Relaxed structures: P63/mmc InGaO3(0001) on P-62m SrP(10-10)

10 cells of InGaO3(0001) on 2 of SrP(10-10), with [01-10] along [0001]; the film is strained by +4.8% and −3.0% in the plane and −0.7% along its normal. The learned potential PET-MAD placed the film on the substrate, for up to three pairs of terminations. DFT then relaxed up to 6 Å on each side of the interface, with the rest of the substrate held and the rest of the film rigid, and the same atoms of each slab alone.

The interface (30 Ga, 30 In, 90 O, 48 P and 48 Sr atoms), relaxed in r2SCAN+rVV10:
246
Lattice="6.0269 0 0 0 16.1094 0 0 0 60.48" pbc="T T F"
Sr 3.014 5.834 7.067
Sr 3.014 13.889 7.067
P 1.116 8.027 7.259
P 4.909 8.034 7.258
P 1.116 16.081 7.259
P 4.909 16.089 7.258
Sr 0.001 2.644 7.354
Sr 0.001 10.699 7.354
P 1.879 4.026 9.383
P 4.147 4.023 9.382
P 1.879 12.08 9.383
P 4.147 12.077 9.382
Sr 3.013 1.116 9.459
Sr 6.025 6.464 9.537
Sr 3.013 9.171 9.459
Sr 6.025 14.519 9.537
Sr 0 2.801 11.601
Sr 0 10.855 11.601
P 1.154 0 11.802
P 4.873 0 11.802
P 1.154 8.055 11.802
P 4.873 8.055 11.802
Sr 3.013 5.479 11.991
Sr 3.013 13.534 11.991
Sr 3.013 1.452 13.937
Sr 3.013 9.507 13.937
P 1.154 4.027 14.127
P 4.873 4.027 14.127
P 1.154 12.082 14.127
P 4.873 12.082 14.127
Sr 0 6.828 14.327
Sr 0 14.883 14.327
P 1.892 0 16.452
P 4.135 0 16.452
Sr 0 2.453 16.452
Sr 3.013 5.151 16.452
P 1.892 8.055 16.452
P 4.135 8.055 16.452
Sr 0 10.508 16.452
Sr 3.013 13.205 16.452
Sr 0 6.828 18.577
Sr 0 14.883 18.577
P 1.154 4.027 18.777
P 4.873 4.027 18.777
P 1.154 12.082 18.777
P 4.873 12.082 18.777
Sr 3.013 1.452 18.967
Sr 3.013 9.507 18.967
Sr 3.013 5.479 20.913
Sr 3.013 13.534 20.913
P 1.154 0 21.102
P 4.873 0 21.102
P 1.154 8.055 21.102
P 4.873 8.055 21.102
Sr 0 2.801 21.303
Sr 0 10.855 21.303
Sr 3.013 1.123 23.428
P 1.892 4.027 23.428
P 4.135 4.027 23.428
Sr 0 6.481 23.428
Sr 3.013 9.178 23.428
P 1.892 12.082 23.428
P 4.135 12.082 23.428
Sr 0 14.535 23.428
Sr 0 2.801 25.552
Sr 0 10.855 25.552
P 1.154 0 25.753
P 4.873 0 25.753
P 1.154 8.055 25.753
P 4.873 8.055 25.753
Sr 3.013 5.479 25.943
Sr 3.013 13.534 25.943
Sr 3.013 1.452 27.888
Sr 3.013 9.507 27.888
P 1.154 4.027 28.078
P 4.873 4.027 28.078
P 1.154 12.082 28.078
P 4.873 12.082 28.078
Sr 0.003 6.878 28.298
Sr 0.024 14.879 28.266
Sr 3.037 5.341 30.155
P 4.132 16.024 30.274
P 1.93 0.062 30.405
Sr 5.919 2.426 30.439
P 1.912 8.119 30.37
P 4.137 8.196 30.358
Sr 3.023 13.182 30.44
Sr 0.043 10.552 30.546
P 4.664 4.365 32.363
Sr 0.015 14.899 32.409
Sr 0.002 7.103 32.577
P 1.349 12.225 32.724
P 2.632 4.54 33.212
P 5.232 11.978 33.191
Sr 2.793 9.799 34.049
O 0.767 8.737 34.146
O 4.298 7.532 34.307
O 4.413 1.695 34.4
O 4.946 14.906 34.469
Sr 0.286 3.23 34.716
Ga 3.478 6.018 34.913
Ga 3.369 3.081 34.968
Ga 5.07 13.195 35.194
Ga 5.505 8.578 35.36
Ga 4.686 0.252 35.459
O 4.494 4.517 35.485
O 4.02 9.333 36.354
O 3.759 12.663 36.523
O 0.06 1.044 36.57
O 0.251 13.965 36.656
O 3.147 2.702 36.817
O 3.178 6.312 36.762
O 0.484 10.85 36.763
O 3.45 15.826 36.798
O 0.565 4.375 36.863
O 0.252 7.734 36.86
In 1.292 15.706 37.615
In 4.389 4.507 37.658
In 4.464 10.962 37.672
In 1.312 6.085 37.838
In 1.334 12.494 37.781
In 4.298 7.73 37.956
In 1.228 9.346 38.018
In 4.342 14.136 37.994
In 4.269 1.26 38.104
In 1.352 2.897 38.071
O 5.351 6.067 38.843
O 2.495 10.929 38.773
O 2.322 14.137 38.782
O 2.253 1.17 38.88
O 5.346 2.886 38.865
O 2.482 4.531 38.894
O 2.341 7.767 38.865
O 5.315 9.347 38.916
O 5.414 12.507 38.893
O 5.43 15.739 38.887
Ga 2.308 1.258 40.825
O 4.272 1.258 40.825
O 1.258 2.869 40.825
Ga 5.321 2.869 40.825
Ga 2.308 4.479 40.825
O 4.272 4.48 40.825
O 1.258 6.09 40.825
Ga 5.321 6.09 40.825
Ga 2.308 7.701 40.825
O 4.272 7.702 40.825
O 1.258 9.312 40.825
Ga 5.321 9.312 40.825
Ga 2.308 10.923 40.825
O 4.272 10.923 40.825
O 1.258 12.534 40.825
Ga 5.321 12.534 40.825
Ga 2.308 14.145 40.825
O 4.272 14.145 40.825
O 1.258 15.756 40.825
Ga 5.321 15.756 40.825
O 2.36 1.258 42.77
O 5.374 2.869 42.77
O 2.36 4.479 42.77
O 5.374 6.09 42.77
O 2.36 7.701 42.77
O 5.374 9.312 42.77
O 2.36 10.923 42.77
O 5.374 12.534 42.77
O 2.36 14.145 42.77
O 5.374 15.756 42.77
In 4.353 1.257 43.809
In 1.339 2.868 43.809
In 4.353 4.479 43.809
In 1.339 6.09 43.809
In 4.353 7.701 43.809
In 1.339 9.312 43.809
In 4.353 10.923 43.809
In 1.339 12.534 43.809
In 4.353 14.145 43.809
In 1.339 15.756 43.809
O 0.319 1.256 44.847
O 3.332 2.867 44.847
O 0.319 4.478 44.847
O 3.332 6.089 44.847
O 0.319 7.7 44.847
O 3.332 9.311 44.847
O 0.319 10.922 44.847
O 3.332 12.533 44.847
O 0.319 14.144 44.847
O 3.332 15.755 44.847
Ga 0.371 1.257 46.794
O 4.436 1.257 46.794
O 1.422 2.868 46.794
Ga 3.385 2.868 46.794
Ga 0.371 4.479 46.794
O 4.436 4.479 46.794
O 1.422 6.09 46.794
Ga 3.385 6.09 46.794
Ga 0.371 7.701 46.794
O 4.436 7.701 46.794
O 1.422 9.312 46.794
Ga 3.385 9.312 46.794
Ga 0.371 10.923 46.794
O 4.436 10.922 46.794
O 1.422 12.534 46.794
Ga 3.385 12.534 46.794
Ga 0.371 14.145 46.794
O 4.436 14.144 46.794
O 1.422 15.755 46.794
Ga 3.385 15.756 46.794
O 0.329 1.256 48.696
O 0.329 4.478 48.696
O 0.329 7.7 48.696
O 0.329 10.922 48.696
O 0.329 14.144 48.696
O 3.303 2.867 48.788
O 3.303 6.089 48.788
O 3.303 9.311 48.788
O 3.303 12.533 48.788
O 3.303 15.755 48.788
In 1.299 2.867 49.702
In 1.299 6.089 49.702
In 1.299 9.311 49.702
In 1.299 12.533 49.702
In 1.299 15.755 49.702
In 4.41 1.257 49.834
In 4.41 4.479 49.834
In 4.41 7.701 49.834
In 4.41 10.923 49.834
In 4.41 14.145 49.834
O 5.414 2.869 50.785
O 5.414 6.091 50.785
O 5.414 9.313 50.785
O 5.414 12.535 50.785
O 5.414 15.757 50.785
O 2.261 1.258 50.899
O 2.261 4.479 50.899
O 2.261 7.701 50.899
O 2.261 10.923 50.899
O 2.261 14.145 50.899
Ga 1.83 1.258 52.669
Ga 1.83 4.48 52.669
Ga 1.83 7.702 52.669
Ga 1.83 10.924 52.669
Ga 1.83 14.146 52.669
O 1.732 2.869 53.426
O 1.732 6.091 53.426
O 1.732 9.313 53.426
O 1.732 12.534 53.426
O 1.732 15.756 53.426

The strained slab of P63/mmc InGaO3(0001) alone (30 Ga, 30 In and 90 O atoms), relaxed in r2SCAN+rVV10:
150
Lattice="6.0269 0 0 0 16.1094 0 0 0 33.6" pbc="T T F"
O 3.951 1.278 7.205
O 3.951 4.5 7.205
O 3.951 7.721 7.205
O 3.951 10.943 7.205
O 3.951 14.165 7.205
Ga 3.866 2.889 7.957
Ga 3.866 6.11 7.957
Ga 3.866 9.332 7.957
Ga 3.866 12.554 7.957
Ga 3.866 15.776 7.957
O 3.42 2.889 9.719
O 3.42 6.111 9.719
O 3.42 9.333 9.719
O 3.42 12.555 9.719
O 3.42 15.777 9.719
O 0.271 1.279 9.825
O 0.271 4.5 9.825
O 0.271 7.722 9.825
O 0.271 10.944 9.825
O 0.271 14.166 9.825
In 1.279 2.889 10.779
In 1.279 6.111 10.779
In 1.279 9.333 10.779
In 1.279 12.555 10.779
In 1.279 15.777 10.779
In 4.388 1.279 10.919
In 4.388 4.5 10.919
In 4.388 7.722 10.919
In 4.388 10.944 10.919
In 4.388 14.166 10.919
O 2.385 1.279 11.832
O 2.385 4.501 11.832
O 2.385 7.722 11.832
O 2.385 10.944 11.832
O 2.385 14.166 11.832
O 5.363 2.89 11.922
O 5.363 6.112 11.922
O 5.363 9.334 11.922
O 5.363 12.555 11.922
O 5.363 15.777 11.922
Ga 2.306 1.279 13.822
O 4.27 1.279 13.822
O 1.256 2.89 13.822
Ga 5.319 2.89 13.822
Ga 2.306 4.501 13.822
O 4.27 4.501 13.822
O 1.256 6.112 13.822
Ga 5.319 6.112 13.822
Ga 2.306 7.723 13.822
O 4.27 7.723 13.822
O 1.256 9.334 13.822
Ga 5.319 9.334 13.822
Ga 2.306 10.945 13.822
O 4.27 10.945 13.822
O 1.256 12.556 13.822
Ga 5.319 12.556 13.822
Ga 2.306 14.167 13.822
O 4.27 14.167 13.822
O 1.256 15.778 13.822
Ga 5.319 15.778 13.822
O 2.358 1.279 15.767
O 5.372 2.89 15.767
O 2.358 4.501 15.767
O 5.372 6.112 15.767
O 2.358 7.723 15.767
O 5.372 9.334 15.767
O 2.358 10.945 15.767
O 5.372 12.556 15.767
O 2.358 14.167 15.767
O 5.372 15.778 15.767
In 4.351 1.279 16.806
In 1.337 2.89 16.806
In 4.351 4.501 16.806
In 1.337 6.112 16.806
In 4.351 7.723 16.806
In 1.337 9.334 16.806
In 4.351 10.945 16.806
In 1.337 12.556 16.806
In 4.351 14.167 16.806
In 1.337 15.778 16.806
O 0.317 1.278 17.845
O 3.33 2.889 17.845
O 0.317 4.5 17.845
O 3.33 6.111 17.845
O 0.317 7.722 17.845
O 3.33 9.333 17.845
O 0.317 10.944 17.845
O 3.33 12.555 17.845
O 0.317 14.166 17.845
O 3.33 15.777 17.845
Ga 0.37 1.279 19.791
O 4.434 1.278 19.791
O 1.42 2.889 19.791
Ga 3.383 2.89 19.791
Ga 0.37 4.501 19.791
O 4.434 4.5 19.791
O 1.42 6.111 19.791
Ga 3.383 6.112 19.791
Ga 0.37 7.723 19.791
O 4.434 7.722 19.791
O 1.42 9.333 19.791
Ga 3.383 9.334 19.791
Ga 0.37 10.945 19.791
O 4.434 10.944 19.791
O 1.42 12.555 19.791
Ga 3.383 12.556 19.791
Ga 0.37 14.167 19.791
O 4.434 14.166 19.791
O 1.42 15.777 19.791
Ga 3.383 15.778 19.791
O 0.327 1.278 21.693
O 0.327 4.5 21.693
O 0.327 7.722 21.693
O 0.327 10.944 21.693
O 0.327 14.165 21.693
O 3.301 2.889 21.785
O 3.301 6.111 21.785
O 3.301 9.333 21.785
O 3.301 12.555 21.785
O 3.301 15.776 21.785
In 1.297 2.889 22.699
In 1.297 6.111 22.699
In 1.297 9.333 22.699
In 1.297 12.555 22.699
In 1.297 15.777 22.699
In 4.408 1.279 22.831
In 4.408 4.501 22.831
In 4.408 7.723 22.831
In 4.408 10.945 22.831
In 4.408 14.166 22.831
O 5.412 2.891 23.782
O 5.412 6.113 23.782
O 5.412 9.335 23.782
O 5.412 12.556 23.782
O 5.412 15.778 23.782
O 2.259 1.279 23.896
O 2.259 4.501 23.896
O 2.259 7.723 23.896
O 2.259 10.945 23.896
O 2.259 14.167 23.896
Ga 1.828 1.28 25.666
Ga 1.828 4.502 25.666
Ga 1.828 7.724 25.666
Ga 1.828 10.946 25.666
Ga 1.828 14.168 25.666
O 1.73 2.89 26.423
O 1.73 6.112 26.423
O 1.73 9.334 26.423
O 1.73 12.556 26.423
O 1.73 15.778 26.423
